Relaxed structures: Fm-3m CsH(100) on Ia-3 La2O3(110)

9 cells of CsH(100) on 2 of La2O3(110), with [01-3] along [1-1-1]; the film is strained by +3.6% and −2.3% in the plane and +0.2% along its normal. The learned potential PET-MAD placed the film on the substrate, for up to three pairs of terminations. DFT then relaxed up to 6 Å on each side of the interface, with the rest of the substrate held and the rest of the film rigid, and the same atoms of each slab alone.

The interface (54 Cs, 54 H, 80 La and 120 O atoms), relaxed in r2SCAN+rVV10:
308
Lattice="9.8162 0 0 3.2721 18.5096 0 0 0 50.4" pbc="T T F"
O 0.89 4.561 6.996
O 7.434 13.815 6.996
La 4.711 0.272 7.052
O 4.1 2.507 7.064
La 11.255 9.527 7.052
O 10.644 11.761 7.064
O 7.115 6.402 7.196
O 3.843 15.656 7.196
La 1.665 2.4 7.284
La 4.948 6.988 7.257
O 2.652 7.501 7.276
La 8.209 11.655 7.284
La 11.492 16.243 7.257
O 9.196 16.756 7.276
La 8.451 4.477 7.443
La 5.179 13.732 7.443
O 9.157 2.122 7.533
O 5.885 11.377 7.533
O 2.568 0.045 7.607
O 9.112 9.3 7.607
La 1.816 5.771 8.773
La 8.36 15.025 8.773
O 5.628 8.332 8.939
O 12.172 17.586 8.939
O 5.627 0.937 9.026
O 4.325 5.663 8.979
O 2.355 10.192 9.026
O 10.869 14.918 8.979
La 8.02 7.83 9.062
La 4.748 17.084 9.062
La 4.753 3.272 9.159
La 11.297 12.527 9.159
O 2.262 3.368 9.304
O 7.13 3.611 9.255
O 9.265 5.779 9.256
O 8.806 12.623 9.304
O 3.858 12.866 9.255
O 5.993 15.034 9.256
La 8.031 1.32 9.37
La 4.759 10.575 9.37
O 2.236 6.903 10.919
O 9.029 9.168 10.854
O 8.781 16.157 10.919
O 5.756 18.423 10.854
La 4.723 7.082 10.951
La 11.268 16.337 10.951
O 9.284 2.456 11.077
O 6.012 11.711 11.077
La 4.898 0.006 11.157
La 8.2 4.638 11.157
O 7.094 6.813 11.207
La 11.442 9.261 11.157
La 4.928 13.893 11.157
O 3.822 16.067 11.207
O 7.343 0.053 11.45
La 1.826 2.185 11.367
O 4.312 2.358 11.367
O 4.071 9.308 11.45
La 8.37 11.44 11.367
O 10.856 11.613 11.367
La 8.367 7.966 12.908
La 5.095 17.221 12.908
O 7.095 3.458 12.979
O 4.314 5.945 12.994
O 3.823 12.713 12.979
O 10.858 15.2 12.994
La 8.367 1.421 13.137
O 9.265 5.642 13.069
La 1.823 6.048 13.137
La 5.095 10.675 13.137
O 5.993 14.896 13.069
La 8.367 15.303 13.137
O 2.231 3.675 13.204
O 8.775 12.929 13.204
O 0.895 0.901 13.294
O 10.711 8.362 13.279
O 7.439 10.156 13.294
O 7.439 17.617 13.279
La 4.722 3.602 13.365
La 11.266 12.857 13.365
O 4.167 9.246 14.84
O 10.711 18.501 14.84
La 7.994 4.759 14.912
O 7.328 7.166 14.93
La 4.722 14.014 14.912
O 4.056 16.421 14.93
O 4.056 2.019 15.051
La 1.636 2.314 15.14
La 4.908 6.941 15.14
O 10.601 11.274 15.051
La 8.18 11.569 15.14
La 11.452 16.196 15.14
O 9.032 2.609 15.23
O 5.76 11.864 15.23
O 5.649 4.636 15.441
O 2.488 6.716 15.351
La 1.823 9.123 15.369
O 12.193 13.891 15.441
O 9.032 15.971 15.351
La 8.367 18.378 15.369
La 8.367 1.025 16.916
La 5.095 10.28 16.916
O 2.377 3.726 16.987
O 8.921 5.52 17.001
O 8.921 12.981 16.987
O 5.649 14.775 17.001
O 1.041 0.953 17.076
La 4.722 3.207 17.144
La 7.994 7.834 17.144
O 7.586 10.208 17.076
La 11.266 12.462 17.144
La 4.722 17.089 17.144
O 10.367 8.241 17.212
O 7.095 17.495 17.212
O 5.993 1.169 17.302
O 5.503 7.937 17.287
O 2.721 10.424 17.302
O 12.047 17.192 17.287
La 1.45 5.916 17.372
La 7.994 15.171 17.372
O 5.76 4.558 18.848
O 2.488 13.812 18.848
O 8.775 2.271 18.937
La 1.45 2.446 18.919
O 5.503 11.525 18.937
La 7.994 11.7 18.919
La 4.908 0 19.148
La 8.18 4.627 19.148
O 2.721 7.071 19.058
La 1.636 9.255 19.148
La 4.908 13.882 19.148
O 9.265 16.326 19.058
O 3.823 2.184 19.237
O 10.367 11.438 19.237
O 10.601 4.697 19.448
La 5.095 6.809 19.376
O 7.586 6.984 19.358
O 7.328 13.952 19.448
La 11.639 16.064 19.376
O 4.314 16.239 19.358
La 5.115 3.35 20.92
La 11.642 12.599 20.941
O 1.059 1.271 20.978
O 10.336 8.082 20.989
O 7.569 10.555 21.003
O 7.103 17.341 20.997
O 6.025 1.004 21.071
La 8.385 1.405 21.132
La 1.831 6.052 21.146
O 2.719 10.26 21.092
O 5.499 8.323 21.196
La 5.075 10.703 21.171
La 8.369 15.29 21.152
O 12.064 17.549 21.22
O 7.468 3.744 21.293
O 4.164 5.539 21.303
La 7.96 8.24 21.345
O 4.174 13.024 21.33
O 10.714 14.78 21.304
La 4.723 17.456 21.354
La 4.779 0.107 22.923
O 4.106 2.497 22.903
O 0.962 4.582 22.861
La 11.243 9.365 22.933
O 10.542 11.757 22.914
O 7.426 13.875 22.867
La 1.698 2.305 23.118
O 7.286 6.665 23.08
O 4.069 15.941 23.119
La 4.841 7.003 23.202
La 8.111 11.581 23.168
La 11.452 16.158 23.211
O 9.053 16.474 23.233
O 2.444 7.219 23.259
O 9.076 2.082 23.357
La 8.396 4.514 23.385
O 5.701 11.33 23.429
La 5.042 13.749 23.535
O 5.699 18.507 23.493
O 8.891 9.258 23.558
La 1.853 5.513 24.892
O 4.28 5.461 24.872
O 10.808 14.697 24.946
La 8.403 14.849 24.883
O 5.759 0.903 24.974
La 7.93 7.793 25.014
O 5.696 8.439 24.999
O 2.354 10.105 24.982
La 4.769 17.155 25.041
O 12.279 17.674 24.978
La 4.784 3.233 25.081
O 7.156 3.527 25.088
O 9.349 5.982 25.148
La 11.127 12.377 25.115
O 3.64 12.748 25.104
La 7.965 1.279 25.217
O 2.305 3.22 25.202
O 8.703 12.541 25.234
O 6.048 15.295 25.235
La 4.561 10.546 25.384
H 5.602 11.995 27.141
H 8.761 15.882 27.206
Cs 11.104 8.598 27.308
Cs 11.585 16.257 27.307
Cs 4.903 6.691 27.433
Cs 8.362 4.626 27.529
H 1.846 5.618 27.524
Cs 7.922 10.812 27.503
H 4.874 3.231 27.648
H 7.971 7.748 27.582
H 10.646 11.636 27.619
H 5.259 17.769 27.552
Cs 5.07 0.186 27.724
H 8.481 1.352 27.66
Cs 1.807 2.451 27.833
H 4.002 9.693 27.802
Cs 6.342 14.707 27.981
Cs 3.263 12.728 28.224
Cs 9.816 0.425 30.403
Cs 6.069 2.814 30.51
H 4.348 15.499 30.502
H 9.129 3.715 30.62
Cs 2.173 5.02 30.643
H 10.148 17.87 30.632
H 3.122 1.519 30.664
H 5.141 5.911 30.736
Cs 8.026 7.014 30.664
H 10.948 8.02 30.745
Cs 4.065 8.931 30.702
Cs 9.886 10.93 30.774
H 8.326 13.964 30.806
H 7.024 9.914 30.855
Cs 7.173 17.021 30.904
H 2.811 11.989 31.018
Cs 5.736 12.594 31.047
Cs 11.164 14.904 30.954
H 0.202 0.623 33.894
Cs 3.111 1.651 33.894
H 6.019 2.679 33.894
Cs 8.928 3.708 33.894
H 2.02 4.736 33.894
Cs 4.929 5.764 33.894
H 7.837 6.793 33.894
Cs 10.746 7.821 33.894
H 3.838 8.849 33.894
Cs 6.747 9.877 33.894
H 9.655 10.906 33.894
Cs 2.747 11.934 33.894
H 5.656 12.963 33.894
Cs 8.564 13.991 33.894
H 11.473 15.019 33.894
Cs 4.565 16.047 33.894
H 7.474 17.076 33.894
Cs 10.382 18.104 33.894
Cs 0.202 0.623 37.057
H 3.111 1.651 37.057
Cs 6.019 2.679 37.057
H 8.928 3.708 37.057
Cs 2.02 4.736 37.057
H 4.929 5.764 37.057
Cs 7.837 6.793 37.057
H 10.746 7.821 37.057
Cs 3.838 8.849 37.057
H 6.747 9.877 37.057
Cs 9.655 10.906 37.057
H 2.747 11.934 37.057
Cs 5.656 12.963 37.057
H 8.564 13.991 37.057
Cs 11.473 15.019 37.057
H 4.565 16.047 37.057
Cs 7.474 17.076 37.057
H 10.382 18.104 37.057
H 0.198 0.619 40.242
Cs 3.122 1.66 40.227
H 6.015 2.676 40.242
Cs 8.939 3.717 40.227
H 2.016 4.732 40.242
Cs 4.94 5.774 40.227
H 7.833 6.789 40.242
Cs 10.757 7.83 40.227
H 3.834 8.846 40.242
Cs 6.758 9.887 40.227
H 9.651 10.902 40.242
Cs 2.759 11.944 40.227
H 5.652 12.959 40.242
Cs 8.576 14 40.227
H 11.469 15.016 40.242
Cs 4.576 16.057 40.227
H 7.469 17.072 40.242
Cs 10.393 18.113 40.227
H 3.109 1.642 43.321
H 8.926 3.699 43.321
H 4.927 5.755 43.321
H 10.744 7.812 43.321
H 6.744 9.869 43.321
H 2.745 11.925 43.321
H 8.562 13.982 43.321
H 4.563 16.039 43.321
H 10.38 18.095 43.321
Cs 0.202 0.621 43.386
Cs 6.019 2.678 43.386
Cs 2.02 4.734 43.386
Cs 7.837 6.791 43.386
Cs 3.837 8.848 43.386
Cs 9.654 10.904 43.386
Cs 5.655 12.961 43.386
Cs 11.472 15.018 43.386
Cs 7.473 17.074 43.386

The strained slab of Fm-3m CsH(100) alone (54 Cs and 54 H atoms), relaxed in r2SCAN+rVV10:
108
Lattice="9.8162 0 0 3.2721 18.5096 0 0 0 30.24" pbc="T T F"
Cs 3.059 1.671 7.206
Cs 8.885 3.708 7.204
Cs 4.881 5.782 7.193
Cs 10.701 7.835 7.201
Cs 6.699 9.883 7.194
Cs 2.69 11.953 7.191
Cs 8.504 14.017 7.198
Cs 4.513 16.061 7.201
Cs 10.329 18.124 7.193
H 0.153 0.619 7.3
H 5.963 2.68 7.298
H 1.974 4.736 7.304
H 7.792 6.775 7.289
H 3.784 8.853 7.306
H 9.604 10.909 7.292
H 5.61 12.956 7.298
H 11.413 15.021 7.297
H 7.419 17.08 7.294
H 3.083 1.662 10.344
H 4.904 5.773 10.34
H 10.715 7.831 10.34
H 6.728 9.878 10.329
H 2.714 11.949 10.343
H 8.531 14.004 10.338
H 4.536 16.057 10.339
H 10.351 18.113 10.343
Cs 0.188 0.629 10.393
Cs 5.992 2.706 10.386
H 8.902 3.717 10.351
Cs 1.995 4.756 10.391
Cs 7.822 6.804 10.385
Cs 3.81 8.867 10.388
Cs 9.634 10.93 10.383
Cs 5.644 12.958 10.389
Cs 11.455 15.049 10.386
Cs 7.456 17.1 10.383
H 0.185 0.633 13.557
Cs 3.093 1.661 13.557
H 6.002 2.69 13.557
Cs 8.91 3.718 13.557
H 2.003 4.747 13.557
Cs 4.911 5.775 13.557
H 7.82 6.803 13.557
Cs 10.728 7.831 13.557
H 3.82 8.86 13.557
Cs 6.729 9.888 13.557
H 9.637 10.916 13.557
Cs 2.73 11.945 13.557
H 5.638 12.973 13.557
Cs 8.547 14.001 13.557
H 11.455 15.03 13.557
Cs 4.548 16.058 13.557
H 7.456 17.086 13.557
Cs 10.364 18.114 13.557
Cs 0.185 0.633 16.72
H 3.093 1.661 16.72
Cs 6.002 2.69 16.72
H 8.91 3.718 16.72
Cs 2.003 4.747 16.72
H 4.911 5.775 16.72
Cs 7.82 6.803 16.72
H 10.728 7.831 16.72
Cs 3.82 8.86 16.72
H 6.729 9.888 16.72
Cs 9.637 10.916 16.72
H 2.73 11.945 16.72
Cs 5.638 12.973 16.72
H 8.547 14.001 16.72
Cs 11.455 15.03 16.72
H 4.548 16.058 16.72
Cs 7.456 17.086 16.72
H 10.364 18.114 16.72
H 0.18 0.63 19.905
Cs 3.105 1.671 19.89
H 5.997 2.686 19.905
Cs 8.921 3.728 19.89
H 1.998 4.743 19.905
Cs 4.922 5.784 19.89
H 7.815 6.8 19.905
Cs 10.739 7.841 19.89
H 3.816 8.856 19.905
Cs 6.74 9.897 19.89
H 9.633 10.913 19.905
Cs 2.741 11.954 19.89
H 5.634 12.969 19.905
Cs 8.558 14.011 19.89
H 11.451 15.026 19.905
Cs 4.559 16.067 19.89
H 7.452 17.083 19.905
Cs 10.376 18.124 19.89
Cs 0.184 0.632 23.049
H 3.091 1.653 22.983
Cs 6.001 2.688 23.049
H 8.908 3.709 22.983
Cs 2.002 4.745 23.049
H 4.909 5.766 22.983
Cs 7.819 6.802 23.049
H 10.726 7.823 22.983
Cs 3.82 8.858 23.049
H 6.727 9.879 22.983
Cs 9.637 10.915 23.049
H 2.728 11.936 22.983
Cs 5.638 12.971 23.049
H 8.545 13.992 22.983
Cs 11.455 15.028 23.049
H 4.545 16.049 22.983
Cs 7.455 17.085 23.049
H 10.363 18.106 22.983

The interface (54 Cs, 54 H, 80 La and 120 O atoms), relaxed in r2SCAN+rVV10:
308
Lattice="9.8162 0 0 3.2721 18.5096 0 0 0 50.4" pbc="T T F"
O 5.573 0.933 7.016
La 1.867 5.608 6.966
O 2.301 10.188 7.016
La 8.412 14.863 6.966
O 4.21 5.542 7.149
O 5.866 8.563 7.062
O 10.754 14.797 7.149
O 12.41 17.818 7.062
La 4.71 3.201 7.205
La 7.981 7.83 7.173
La 11.254 12.456 7.205
La 4.709 17.085 7.173
O 9.386 5.976 7.256
O 6.114 15.231 7.256
La 7.859 1.274 7.368
O 2.182 3.456 7.369
La 4.586 10.528 7.368
O 8.727 12.711 7.369
O 6.941 3.511 7.463
O 3.669 12.766 7.463
O 8.988 9.176 8.681
O 5.716 18.431 8.681
O 2.235 6.875 8.846
La 4.751 7.072 8.764
O 8.779 16.13 8.846
La 11.295 16.327 8.764
O 9.24 2.401 8.991
La 8.243 4.601 8.986
La 11.42 9.248 9.037
O 5.968 11.656 8.991
La 4.971 13.856 8.986
La 8.148 18.503 9.037
O 7.155 6.83 9.087
O 3.883 16.084 9.087
O 7.274 0.117 9.334
La 1.767 2.192 9.299
O 4.268 2.349 9.319
O 4.002 9.372 9.334
La 8.311 11.447 9.299
O 10.812 11.604 9.319
O 7.106 3.474 10.91
O 4.337 5.976 10.899
La 8.363 7.955 10.877
O 3.834 12.729 10.91
O 10.881 15.23 10.899
La 5.091 17.21 10.877
O 9.273 5.659 11.02
O 6.001 14.914 11.02
La 8.341 1.429 11.075
O 2.224 3.686 11.148
La 1.822 6.041 11.076
La 5.069 10.683 11.075
O 8.768 12.94 11.148
La 8.367 15.296 11.076
O 0.886 0.883 11.227
O 10.682 8.359 11.212
O 7.43 10.138 11.227
O 7.41 17.614 11.212
La 4.739 3.617 11.284
La 11.283 12.872 11.284
La 7.994 4.759 12.828
O 7.328 7.166 12.846
O 4.167 9.246 12.756
La 4.722 14.014 12.828
O 4.056 16.421 12.846
O 10.711 18.501 12.756
O 4.056 2.019 12.967
O 10.601 11.274 12.967
La 1.636 2.314 13.057
O 9.032 2.609 13.146
La 4.908 6.941 13.057
La 8.18 11.569 13.057
O 5.76 11.864 13.146
La 11.452 16.196 13.057
O 2.488 6.716 13.267
La 1.823 9.123 13.285
O 9.032 15.971 13.267
La 8.367 18.378 13.285
O 5.649 4.636 13.357
O 12.193 13.891 13.357
La 8.367 1.025 14.832
La 5.095 10.28 14.832
O 2.377 3.726 14.903
O 8.921 5.52 14.918
O 8.921 12.981 14.903
O 5.649 14.775 14.918
O 1.041 0.953 14.992
O 7.586 10.208 14.992
La 4.722 3.207 15.06
La 7.994 7.834 15.06
O 10.367 8.241 15.128
La 11.266 12.462 15.06
La 4.722 17.089 15.06
O 7.095 17.495 15.128
O 5.993 1.169 15.218
O 5.503 7.937 15.203
O 2.721 10.424 15.218
O 12.047 17.192 15.203
La 1.45 5.916 15.289
La 7.994 15.171 15.289
La 1.45 2.446 16.836
O 5.76 4.558 16.764
La 7.994 11.7 16.836
O 2.488 13.812 16.764
O 8.775 2.271 16.853
O 5.503 11.525 16.853
O 2.721 7.071 16.974
O 9.265 16.326 16.974
La 4.908 0 17.064
La 8.18 4.627 17.064
La 1.636 9.255 17.064
La 4.908 13.882 17.064
O 3.823 2.184 17.154
O 10.367 11.438 17.154
La 5.095 6.809 17.292
O 7.586 6.984 17.275
La 11.639 16.064 17.292
O 4.314 16.239 17.275
O 10.601 4.697 17.364
O 7.328 13.952 17.364
La 5.095 3.339 18.839
La 11.639 12.594 18.839
O 1.041 1.318 18.925
O 10.367 8.085 18.91
O 7.586 10.572 18.925
O 7.095 17.34 18.91
O 5.993 1.014 19
O 2.721 10.269 19
La 8.367 1.421 19.068
La 1.823 6.048 19.068
O 5.503 8.302 19.136
La 5.095 10.675 19.068
La 8.367 15.303 19.068
O 12.047 17.557 19.136
O 7.439 3.735 19.21
O 4.167 5.529 19.225
O 4.167 12.99 19.21
O 10.711 14.783 19.225
La 7.994 8.23 19.296
La 4.722 17.485 19.296
O 0.85 4.626 20.75
La 4.709 0.132 20.841
O 4.023 2.532 20.823
La 11.262 9.399 20.839
O 10.605 11.789 20.842
O 7.444 13.873 20.783
La 1.618 2.299 21.047
O 7.306 6.652 21.001
O 4.071 15.885 21.008
La 4.885 6.981 21.072
O 2.468 7.242 21.139
La 8.182 11.558 21.086
La 11.47 16.198 21.071
O 9.051 16.51 21.153
O 9.018 2.102 21.263
La 8.354 4.508 21.257
O 5.763 11.322 21.317
La 5.13 13.721 21.323
O 8.905 9.248 21.392
O 5.63 18.507 21.394
La 1.794 5.675 22.819
O 5.634 0.938 22.913
O 2.404 10.15 22.91
La 8.425 14.956 22.88
La 4.704 3.245 23.023
O 4.24 5.595 22.959
O 5.595 8.333 22.986
La 11.371 12.504 23.036
O 10.885 14.878 23.003
O 12.214 17.616 22.971
La 7.924 7.843 23.141
O 2.212 3.312 23.18
O 7.098 3.628 23.161
O 8.887 12.596 23.197
La 4.732 17.034 23.152
La 8.017 1.306 23.332
O 9.225 5.78 23.276
O 3.934 12.862 23.259
O 6.043 15.031 23.28
La 4.788 10.549 23.501
O 8.928 9.299 24.743
O 2.428 0.011 24.79
O 2.132 6.924 24.777
La 4.58 7.064 24.832
O 8.825 16.275 24.809
La 11.272 16.457 24.832
O 9.345 2.549 24.924
La 8.146 4.62 24.928
La 11.388 9.247 24.941
O 6.278 11.812 24.915
La 4.935 0.073 25.018
O 6.902 6.539 25.014
La 1.867 2.168 25.145
O 10.919 11.614 25.141
La 5.053 13.86 25.08
O 3.717 15.772 25.059
O 7.264 0.127 25.236
O 4.233 2.436 25.157
La 8.576 11.517 25.176
O 3.937 9.215 25.317
H 4.138 12.293 26.912
Cs 7.521 7.94 27.291
Cs 11.683 13.534 27.293
Cs 4.78 17.314 27.349
Cs 1.25 5.841 27.358
H 8.923 12.755 27.368
Cs 8.261 1.364 27.515
H 7.973 4.655 27.527
H 4.304 6.58 27.469
H 10.526 8.826 27.523
H 5.924 14.603 27.482
H 11.567 16.588 27.5
H 4.835 0.301 27.588
H 1.718 2.761 27.565
Cs 4.827 3.503 27.695
Cs 8.609 15.812 27.721
Cs 3.468 9.641 28.05
Cs 6.489 11.754 28.122
H 5.791 8.705 30.331
Cs 1.002 2.863 30.55
Cs 7.039 4.976 30.565
Cs 4.799 0.734 30.652
H 7.766 1.911 30.703
H 9.918 6.139 30.692
Cs 8.933 9.191 30.671
Cs 6.108 15.253 30.719
Cs 11.966 17.219 30.651
H 5.095 18.234 30.708
H 3.997 3.967 30.772
Cs 3.083 6.96 30.759
Cs 10.155 13.207 30.827
H 3.199 14.259 30.827
H 1.861 10.215 30.89
H 7.346 12.275 30.947
H 9.063 16.159 30.855
Cs 4.448 11.499 31.167
H 4.944 0.87 33.9
Cs 7.852 1.898 33.9
H 0.945 2.926 33.9
Cs 3.853 3.955 33.9
H 6.762 4.983 33.9
Cs 9.67 6.011 33.9
H 2.762 7.04 33.9
Cs 5.671 8.068 33.9
H 8.579 9.096 33.9
Cs 11.488 10.124 33.9
H 4.58 11.153 33.9
Cs 7.489 12.181 33.9
H 10.397 13.209 33.9
Cs 3.49 14.238 33.9
H 6.398 15.266 33.9
Cs 9.307 16.294 33.9
H 12.215 17.323 33.9
Cs 5.307 18.351 33.9
Cs 4.944 0.87 37.063
H 7.852 1.898 37.063
Cs 0.945 2.926 37.063
H 3.853 3.955 37.063
Cs 6.762 4.983 37.063
H 9.67 6.011 37.063
Cs 2.762 7.04 37.063
H 5.671 8.068 37.063
Cs 8.579 9.096 37.063
H 11.488 10.124 37.063
Cs 4.58 11.153 37.063
H 7.489 12.181 37.063
Cs 10.397 13.209 37.063
H 3.49 14.238 37.063
Cs 6.398 15.266 37.063
H 9.307 16.294 37.063
Cs 12.215 17.323 37.063
H 5.307 18.351 37.063
H 4.94 0.866 40.249
Cs 7.864 1.907 40.233
H 0.94 2.923 40.249
Cs 3.864 3.964 40.233
H 6.757 4.979 40.249
Cs 9.681 6.021 40.233
H 2.758 7.036 40.249
Cs 5.682 8.077 40.233
H 8.575 9.093 40.249
Cs 11.499 10.134 40.233
H 4.576 11.149 40.249
Cs 7.5 12.191 40.233
H 10.393 13.206 40.249
Cs 3.501 14.247 40.233
H 6.394 15.262 40.249
Cs 9.318 16.304 40.233
H 12.211 17.319 40.249
Cs 5.319 18.36 40.233
H 7.85 1.889 43.327
H 3.851 3.946 43.327
H 9.668 6.002 43.327
H 5.669 8.059 43.327
H 11.486 10.116 43.327
H 7.487 12.172 43.327
H 3.488 14.229 43.327
H 9.305 16.285 43.327
H 5.305 18.342 43.327
Cs 4.943 0.868 43.393
Cs 0.944 2.925 43.393
Cs 6.761 4.981 43.393
Cs 2.762 7.038 43.393
Cs 8.579 9.095 43.393
Cs 4.58 11.151 43.393
Cs 10.397 13.208 43.393
Cs 6.398 15.265 43.393
Cs 12.215 17.321 43.393
